Relaxed structures: amorphous Hf27Al26Ti24Si23 oxide

A learned potential made each cell by melting and quenching, and DFT then relaxed it at 0 K.

A cell of the glass, with its volume free (Al10Hf9O65Si8Ti8), relaxed in r2SCAN+rVV10:
100
Lattice="10.5226 0 0 0 10.5226 0 0 0 10.5226" pbc="T T T"
O 9.95 2.727 0.053
Al 10.448 4.38 0.238
O 1.822 7.401 0.342
O 4.365 1.833 0.359
Ti 4.776 3.672 0.647
O 7.093 6.878 0.563
O 8.956 5.307 0.791
Si 8.212 10.034 0.762
Al 3.117 0.794 1.136
Si 5.506 7.126 1.2
Si 8.812 6.987 1.34
O 1.273 4.792 1.36
O 7.79 0.824 1.534
O 1.782 1.766 1.727
O 5.225 5.632 1.73
O 8.512 8.702 1.685
Ti 1.597 6.596 1.856
O 6.079 3.097 2.136
O 3.633 3.743 2.164
O 10.375 7.144 2.173
O 5.424 8.275 2.279
Al 6.713 1.566 2.607
Al 1.813 3.491 2.636
O 3.252 10.392 2.627
O 0.03 9.953 2.766
O 0.009 3.283 3.04
O 8.23 6.75 3.046
O 2.888 7.228 3.012
Al 4.658 9.513 3.231
Hf 5.201 4.47 3.405
Ti 9.615 8.622 3.363
O 5.867 0.244 3.464
Hf 1.367 0.717 3.506
O 7.657 1.799 4.098
O 7.214 4.576 4.122
O 2.177 4.75 4.111
O 2.269 2.353 4.213
Hf 9.191 3.086 4.376
Si 8.121 5.896 4.41
O 8.18 9.285 4.448
Si 3.556 7.149 4.503
O 4.724 6.034 4.641
Al 7.123 0.201 4.808
O 10.304 1.353 4.804
O 4.329 8.625 4.781
O 10.381 8.033 4.947
O 1.959 9.925 4.927
O 4.594 3.278 4.971
O 9.474 5.203 5.045
Ti 2.481 3.666 5.451
O 2.397 7.15 5.626
O 7.626 6.823 5.708
Ti 1.522 8.73 6.072
O 5.904 10.214 6.074
O 8.228 0.376 6.315
Hf 8.915 8.675 6.302
O 9.28 3.136 6.489
Si 5.173 3.432 6.473
Al 4.619 9.079 6.61
O 1.521 2.127 6.732
Hf 10.142 1.226 6.782
O 1.349 4.685 6.788
O 6.131 2.19 6.88
O 6.276 4.56 6.942
Al 6.428 6.305 6.931
O 0.003 9.735 6.854
O 3.76 3.946 7.133
Hf 9.985 5.05 7.123
O 5.29 7.558 7.251
O 2.959 9.184 7.326
O 9.974 7.096 7.486
Ti 6.836 0.213 7.673
O 7.684 9.045 7.879
O 3.485 1.333 8.248
Si 2.029 1.939 8.282
Hf 7.295 3.056 8.414
O 5.204 9.783 8.392
O 8.763 1.535 8.536
O 2.359 6.943 8.509
Hf 2.565 4.951 8.57
O 7.142 6.427 8.562
O 8.711 4.498 8.669
O 0.671 1.073 8.782
O 6.291 1.362 9.125
O 1.048 9.02 9.148
O 1.877 3.204 9.241
Ti 0.325 7.306 9.223
Hf 6.293 8.146 9.178
Ti 2.747 8.64 9.229
O 0.51 5.341 9.284
Al 4.612 0.709 9.421
Si 9.891 1.363 9.779
O 3.989 4.682 9.936
O 6.566 4.006 10.017
Al 7.705 5.414 9.953
O 9.436 7.433 10.291
O 4.727 7.554 10.338
O 7.011 9.561 10.34
O 3.375 10.149 10.322
O 9.57 10.486 10.49

A cell of the glass, with its volume free (Al8Hf10O66Si8Ti9), relaxed in r2SCAN+rVV10:
101
Lattice="10.651 0 0 0 10.651 0 0 0 10.651" pbc="T T T"
Si 0.886 0.245 0.141
Ti 7.432 2.739 0.092
O 6.745 7.118 0.105
O 4.196 7.558 0.106
O 10.344 9.743 0.126
O 0.503 1.831 0.182
Hf 2.662 6.025 0.493
Al 1.514 3.164 0.643
O 3.107 2.337 0.848
O 7.265 4.423 0.779
O 4.231 4.782 0.756
Si 4.517 3.213 0.906
Hf 5.861 8.968 0.887
O 7.793 9.948 0.938
O 0.708 7.171 1.002
O 1.803 0.01 1.506
O 4.712 10.432 1.536
O 7.92 1.841 1.567
Ti 6.881 6.003 1.61
O 1.61 4.414 1.902
Si 8.343 0.345 2.105
O 8.513 6.499 2.222
O 2.89 7.008 2.211
O 9.922 0.37 2.26
O 5.752 7.653 2.407
Hf 3.577 0.987 2.493
O 4.899 2.726 2.46
Al 1.171 7.33 2.835
Al 0.752 10.428 2.976
O 5.886 5.329 3.052
O 7.539 10.511 3.392
O 0.12 5.951 3.481
Si 9.131 5.897 3.603
Hf 4.386 6.766 3.617
O 0.521 8.793 3.608
O 2.116 2.443 3.78
Al 5.173 3.903 3.766
O 8.591 4.424 3.898
Hf 1.659 4.469 3.879
O 2.548 10.53 3.88
O 3.642 4.759 3.965
O 5.04 0.668 4.279
O 2.242 6.888 4.358
O 0.213 0.445 4.578
O 4.265 8.605 4.699
O 8.712 6.891 4.802
O 0.144 3.415 4.888
Hf 6.962 0.146 5.213
Al 8.989 3.333 5.178
O 5.895 3.463 5.237
Ti 3.845 10.425 5.231
Ti 1.094 1.806 5.3
O 8.175 1.756 5.423
O 6.733 8.64 5.448
Al 0.146 9.426 5.389
O 5.192 6.328 5.627
O 9.069 9.4 5.63
Si 8.224 8.034 5.802
Si 1.907 6.97 5.919
O 2.993 1.482 6.122
O 1.886 5.39 6.249
O 0.639 7.913 6.269
Ti 5.114 7.957 6.29
O 4.972 10.108 6.7
O 10.438 1.911 6.783
O 8.345 3.92 6.768
O 3.018 7.826 6.774
O 1.147 10.309 6.812
Hf 6.017 4.14 7.034
O 7.388 0.081 7.224
O 8.058 7.396 7.255
O 3.936 3.722 7.511
Hf 8.452 1.786 7.638
Si 3.336 2.177 7.577
O 6.39 2.401 7.791
O 0.008 4.864 7.981
Ti 1.775 8.953 7.986
Al 0.632 0.984 8.07
O 1.813 2.52 8.121
Hf 1.94 4.631 8.15
O 5.37 7.376 8.167
O 7.017 5.348 8.437
Hf 5.819 0.374 8.509
Ti 8.942 4.797 8.451
O 4.034 1.212 8.597
O 9.7 0.534 8.709
O 3.345 8.997 8.853
O 3.043 6.263 9.006
Ti 7.379 7.207 8.991
O 0.735 7.849 8.977
Si 4.077 7.579 9.147
O 8.734 3.211 9.322
O 1.532 10.647 9.294
O 8.605 8.608 9.476
O 7.503 0.997 9.624
O 5.943 9.396 9.587
O 9.094 6.274 9.671
Al 8.716 10.299 9.959
O 1.679 4.456 10.125
Ti 10.181 7.749 10.277
O 5.583 2.581 10.539

A cell of the glass, with its volume free (Al10Hf9O65Si8Ti8), relaxed in r2SCAN+rVV10:
100
Lattice="10.6351 0 0 0 10.6351 0 0 0 10.6351" pbc="T T T"
O 4.685 0.818 0.078
O 2.82 9.958 0.484
O 0.362 5.962 0.63
Hf 3.369 8.063 0.618
O 2.085 1.82 0.824
Si 9.859 8.924 0.847
Ti 6.806 7.605 0.948
O 8.786 4.313 1.015
Ti 3.242 3.679 1.058
O 8.619 7.928 1.136
O 4.784 4.531 1.334
O 6.642 9.988 1.35
O 10.247 1.353 1.632
Al 3.469 0.562 1.666
O 5.026 7.336 1.659
O 2.147 4.792 1.983
Si 1.213 6.137 1.988
O 2.12 7.465 2.003
Si 1.105 1.636 2.14
O 7.127 6.171 2.183
O 10.394 9.272 2.329
O 3.851 2.201 2.36
Hf 8.873 5.193 2.696
O 4.489 10.212 2.692
O 1.79 0.27 2.811
Hf 5.251 5.596 2.888
Si 6.067 10.456 2.894
O 10.617 6.249 3.113
O 1.027 2.844 3.161
O 6.311 1.404 3.279
Si 0.605 9.941 3.546
O 8.635 3.493 3.797
O 5.865 3.816 3.833
Al 4.759 2.384 3.859
O 3.581 6.087 3.857
O 6.808 9.492 3.917
O 10.353 0.415 4.275
O 0.997 8.729 4.549
Ti 7.312 2.74 4.633
Si 1.637 3.205 4.599
O 8.452 6.285 4.562
O 3.258 3.038 4.776
Ti 9.947 7.526 4.793
O 1.084 4.604 5.05
O 5.672 6.365 5.099
Si 4.073 6.72 5.254
O 8.012 1.068 5.439
Al 7.55 9.883 5.428
O 5.162 1.74 5.547
O 3.773 8.251 5.539
O 8.965 8.851 5.526
O 1.221 2.103 5.709
O 2.982 0.202 5.757
Al 7.222 5.918 5.775
O 7.269 4.137 6.107
O 0.051 6.742 6.144
Hf 10.071 1.04 6.153
Al 1.405 5.687 6.302
Ti 3.186 1.784 6.383
O 3.154 5.967 6.433
Hf 2.301 9.108 6.581
O 6.36 9.774 6.804
O 0.605 10.242 6.869
Al 5.697 0.814 6.956
O 7.32 6.823 7.316
O 9.978 2.74 7.37
Al 6.592 3.71 7.724
O 9.04 0.138 7.821
O 6.811 1.957 7.756
O 4.965 4.266 7.793
O 4.279 1.236 7.893
O 1.503 5.089 7.995
O 1.213 7.996 7.961
O 2.085 2.188 8.073
O 4.792 7.177 8.124
Ti 0.681 3.338 8.347
Ti 6.154 8.138 8.319
O 3.109 9.684 8.319
Hf 3.594 5.398 8.509
Hf 10.406 9.4 8.578
Al 7.839 0.976 8.747
Al 8.267 6.205 8.744
O 9.394 7.636 8.802
O 7.513 4.496 8.988
O 9.778 5.177 9.005
O 6.766 10.378 9.322
Hf 2.908 0.64 9.366
Hf 0.563 6.619 9.422
O 0.802 0.395 9.474
O 7.013 7.083 9.821
O 3.099 3.992 9.925
O 2.753 6.759 9.886
O 8.487 2.035 9.955
O 0.064 3.045 10.02
Al 8.907 3.846 9.989
O 5.225 8.769 10.23
Ti 10.148 1.256 10.491
O 0.445 8.459 10.489
O 9.299 10.141 10.511
Si 5.796 10.276 10.588

A cell of the glass, with its volume free (Al8Hf10O64Si8Ti8), relaxed in r2SCAN+rVV10:
98
Lattice="10.509 0 0 0 10.509 0 0 0 10.509" pbc="T T T"
O 1.017 3.67 0.025
O 4.982 6.204 0.023
Hf 8.049 2.647 0.141
O 6.542 9.833 0.105
O 6.104 2.767 0.171
O 1.309 10.242 0.214
Al 8.31 10.065 0.26
O 8.17 6.299 0.59
O 3.055 2.141 0.97
O 8.672 1.015 1.218
Si 2.031 7.535 1.174
Ti 4.817 2.651 1.414
O 3.527 8.182 1.367
O 2.479 6.029 1.563
Hf 5.055 9.577 1.641
O 4.101 4.312 1.662
O 8.508 8.778 1.737
Hf 1.969 3.882 1.757
O 8.616 3.428 1.897
O 6.054 7.846 1.879
Al 7.64 7.069 2.032
O 5.351 1.004 2.149
Hf 4.616 6.303 2.091
O 1.089 8.181 2.386
O 0.734 2.417 2.5
O 0.398 5.008 2.491
O 10.486 0.148 2.719
Al 9.462 1.782 2.714
O 6.631 5.632 2.698
Ti 9.921 9.027 2.798
O 5.647 3.105 3.207
O 2.942 10.291 3.167
Hf 7.477 3.979 3.525
O 9.008 6.96 3.585
Al 6.229 1.177 3.691
O 7.847 1.832 3.698
O 3.002 2.837 3.698
O 6.151 9.847 3.658
O 4.337 7.966 3.814
Hf 1.72 1.195 3.85
O 3.927 5.397 4.128
Ti 0.032 5.488 4.057
Hf 2.318 8.61 4.188
Ti 4.394 3.726 4.53
O 1.385 6.765 4.479
O 9.043 9.445 4.486
O 9.159 4.24 4.575
Si 5.559 8.69 4.622
O 10.204 1.684 4.66
O 0.987 9.892 5.013
O 6.692 7.629 5.125
Ti 8.483 7.866 5.137
O 5.336 1.569 5.176
O 1.072 4.381 5.282
O 6.44 4.271 5.434
Al 9.921 0.143 5.625
O 2.763 1.032 5.917
Hf 2.575 5.945 5.996
O 2.787 8.052 6.043
O 4.993 9.373 5.976
Hf 10.2 3.181 6.159
O 3.642 4.085 6.317
O 9.554 7.44 6.496
Ti 4.541 0.794 6.574
O 8.548 10.411 6.727
O 0.26 1.215 6.923
O 9.181 4.995 6.914
O 8.024 2.457 7.09
Hf 7.269 4.329 7.223
O 1.178 6.133 7.338
Al 4.035 8.419 7.256
Ti 1.771 0.393 7.484
Si 10.118 6.251 7.482
O 4.043 6.569 7.451
Si 7.807 0.908 7.73
O 4.474 2.138 7.833
Si 4.131 3.686 7.827
O 6.243 0.398 7.889
O 0.529 3.534 7.924
O 3.609 10.092 7.892
O 5.486 4.491 8.213
O 1.036 9.399 8.191
O 7.212 6.249 8.477
O 5.26 8.349 8.632
O 2.972 4.069 8.871
Ti 5.338 6.475 8.87
O 1.999 1.633 8.983
O 9.743 6.434 9.025
Si 1.559 3.272 9.09
Al 5.403 10.021 9.219
O 8.293 1.057 9.285
O 8.288 4.209 9.373
Si 8.369 5.84 9.623
Si 0.598 9.15 9.76
O 9.525 9.192 9.889
O 1.306 7.736 10.268
O 4.164 10.448 10.434
Al 2.631 0.778 10.471

A cell of the glass, with its volume free (Al10Hf9O67Si8Ti9), relaxed in r2SCAN+rVV10:
103
Lattice="10.4844 0 0 0 10.4844 0 0 0 10.4844" pbc="T T T"
Ti 2.606 5.213 0.087
O 6.115 2.106 0.326
O 0.872 10.337 0.331
O 8.948 1.2 0.417
Al 8.029 2.873 0.533
O 9.647 3.903 0.54
O 3.714 3.848 0.736
O 6.142 6.994 0.874
O 6.927 4.486 1.01
Si 7.489 5.996 1.108
O 3.851 9.104 1.219
O 0.743 7.534 1.333
O 7.996 8.908 1.291
O 1.354 2.418 1.545
O 3.245 6.459 1.467
Si 0.359 3.746 1.681
O 1.409 5.002 1.681
Al 0.746 0.598 1.98
O 4.093 1.359 1.989
Al 5.853 1.941 2.102
Al 3.125 2.808 2.168
Ti 4.719 7.228 2.208
Hf 8.27 0.206 2.256
O 8.491 6.402 2.289
O 10.134 9.621 2.282
O 7.7 2.338 2.359
Ti 9.699 7.887 2.469
O 6.213 0.311 2.681
Al 1.88 6.686 2.723
O 5.104 3.301 2.952
Hf 4.115 10.162 3.041
O 2.095 0.202 3.058
O 9.967 1.34 3.087
O 10.115 3.925 3.071
O 5.319 5.878 3.208
O 5.599 8.544 3.326
O 3.267 7.9 3.528
O 0.369 7.061 3.756
O 2.499 2.942 3.906
O 8.411 9.251 3.949
Si 5.543 4.453 3.964
Hf 8.991 2.856 4.232
O 7.195 4.404 4.218
O 2.417 5.781 4.352
O 7.901 7.075 4.704
Ti 6.611 8.421 4.786
O 3.87 0.687 4.878
Hf 1.653 1.164 4.851
O 8.35 0.995 4.97
Al 2.901 4.209 5.079
Si 7.989 5.561 5.12
O 0.37 10.118 5.081
Si 9.274 10.088 5.058
O 9.466 4.909 5.211
O 4.629 4.372 5.284
Al 3.653 7.394 5.349
O 0.06 2.378 5.535
Hf 0.653 6.008 5.532
O 5.477 7.213 5.735
O 5.998 9.897 5.748
O 3.446 8.996 6.011
Si 4.438 10.245 6.132
O 1.63 4.295 6.346
O 7.765 2.934 6.486
O 10.278 7.413 6.534
O 7.357 5.494 6.578
O 8.756 9.726 6.565
O 2.076 1.461 6.827
O 2.866 6.574 6.807
Ti 8.047 1.204 6.93
Al 6.277 6.689 7.431
Hf 0.625 2.847 7.475
O 4.311 0.447 7.59
Al 7.687 4.187 7.814
Ti 9.447 8.423 7.791
O 9.528 1.56 7.978
O 9.549 4.492 7.992
O 7.606 7.782 8.014
O 6.932 0.603 8.135
Si 3.538 6.584 8.3
O 4.906 7.415 8.317
Al 2.662 0.708 8.427
O 5.073 2.804 8.426
O 0.445 9.551 8.378
O 6.402 5.305 8.618
O 3.847 5.111 9.04
Ti 5.548 1.263 9.086
O 1.233 1.679 9.068
O 10.373 7.111 9.097
O 2.859 9.411 9.19
O 7.598 3.28 9.323
O 8.827 9.501 9.414
Ti 10.102 0.524 9.527
O 1.152 4.649 9.547
Ti 9.922 5.353 9.535
O 2.507 6.963 9.527
Hf 5.52 4.071 9.889
O 5.63 9.662 9.915
O 3.802 0.934 9.956
Hf 1.179 8.441 9.984
Hf 7.238 8.409 9.987
O 8.319 6.386 10.239
Si 4.044 9.809 10.263

A cell of the glass, with its volume free (Al8Hf10O64Si8Ti8), relaxed in r2SCAN+rVV10:
98
Lattice="10.7811 0 0 0 10.7811 0 0 0 10.7811" pbc="T T T"
Hf 4.394 5.256 0.062
Ti 7.892 5.805 0.147
O 7.829 1.208 0.308
O 2.514 2.451 0.433
O 6.181 6.145 0.394
O 3.122 6.883 0.438
O 9.441 10 0.603
O 0.264 3.9 0.821
O 5.501 3.6 1.027
O 8.582 7.563 1.143
Hf 3.483 8.712 1.059
O 2.795 10.76 1.168
O 8.593 5.062 1.901
Hf 8.714 0.453 2.013
O 3.757 4.885 2.172
O 4.83 8.438 2.312
O 1.721 8.774 2.273
O 9.3 2.476 2.44
Ti 10.291 4.237 2.385
Si 4.91 3.754 2.535
O 0.034 0.408 2.59
Al 1.64 10.502 2.55
Si 8.276 7.948 2.692
O 7.535 9.457 2.746
O 4.178 2.363 2.816
O 0.919 5.671 2.771
Al 7.518 5.224 3.354
Al 2.56 5.313 3.449
O 7.215 6.95 3.366
O 9.701 7.974 3.419
Al 5.827 9.29 3.403
O 5.329 0.167 3.523
O 6.064 4.265 3.506
O 0.518 3.303 3.679
Hf 0.821 7.554 3.703
O 2.586 0.467 3.782
Si 4.059 1.083 3.778
Ti 10.423 1.774 3.834
O 2.931 6.967 4.007
O 8.596 0.775 4.072
O 8.675 4.694 4.548
O 3.046 4.187 4.675
O 0.873 9.236 4.865
O 5.284 8.631 4.978
O 4.174 1.781 5.289
Al 3.834 7.64 5.32
O 0.818 6.312 5.364
O 10.479 1.344 5.642
Si 3.289 3.138 5.819
Hf 8.559 0.75 6.059
O 7.447 2.515 6.281
Si 0.265 9.486 6.306
O 6.643 10.733 6.287
Hf 8.475 4.408 6.448
O 9.424 9.692 6.396
Al 6.137 9.034 6.47
O 4.392 6.5 6.589
O 3.063 8.67 6.608
O 2.078 2.624 6.69
O 7.401 7.921 6.664
O 4.557 3.547 6.813
Hf 5.664 1.684 6.863
Si 0.441 6.455 6.884
O 10.044 3.507 7.07
O 9.615 6.109 7.112
O 0.254 8.088 7.203
O 1.103 10.602 7.203
O 6.858 5.141 7.44
Hf 0.394 2.024 7.562
O 4.271 0.365 7.745
Ti 5.146 5.103 7.758
Hf 8.901 7.931 7.812
Al 3.932 7.657 7.957
O 5.238 8.875 7.99
Ti 2.716 10.07 7.995
O 1.425 5.994 8.065
O 9.33 1.005 8.158
O 6.465 1.501 8.656
O 4.327 6.309 9.038
O 2.627 8.391 9.052
O 9.752 9.291 9.145
O 7.3 9.87 9.204
Ti 5.512 10.405 9.228
O 0.735 2.739 9.346
O 5.136 3.999 9.34
O 2.378 0.37 9.467
Ti 8.755 0.034 9.636
O 8.608 7 9.593
Ti 1.811 6.73 9.784
O 7.828 4.148 10.165
O 2.313 4.809 10.233
Hf 6.486 2.68 10.301
O 4.746 1.207 10.442
O 4.754 9.446 10.467
Si 1.434 3.482 10.559
O 0.393 7.365 10.56
Si 3.156 1.04 10.746
Al 9.621 8.276 10.659
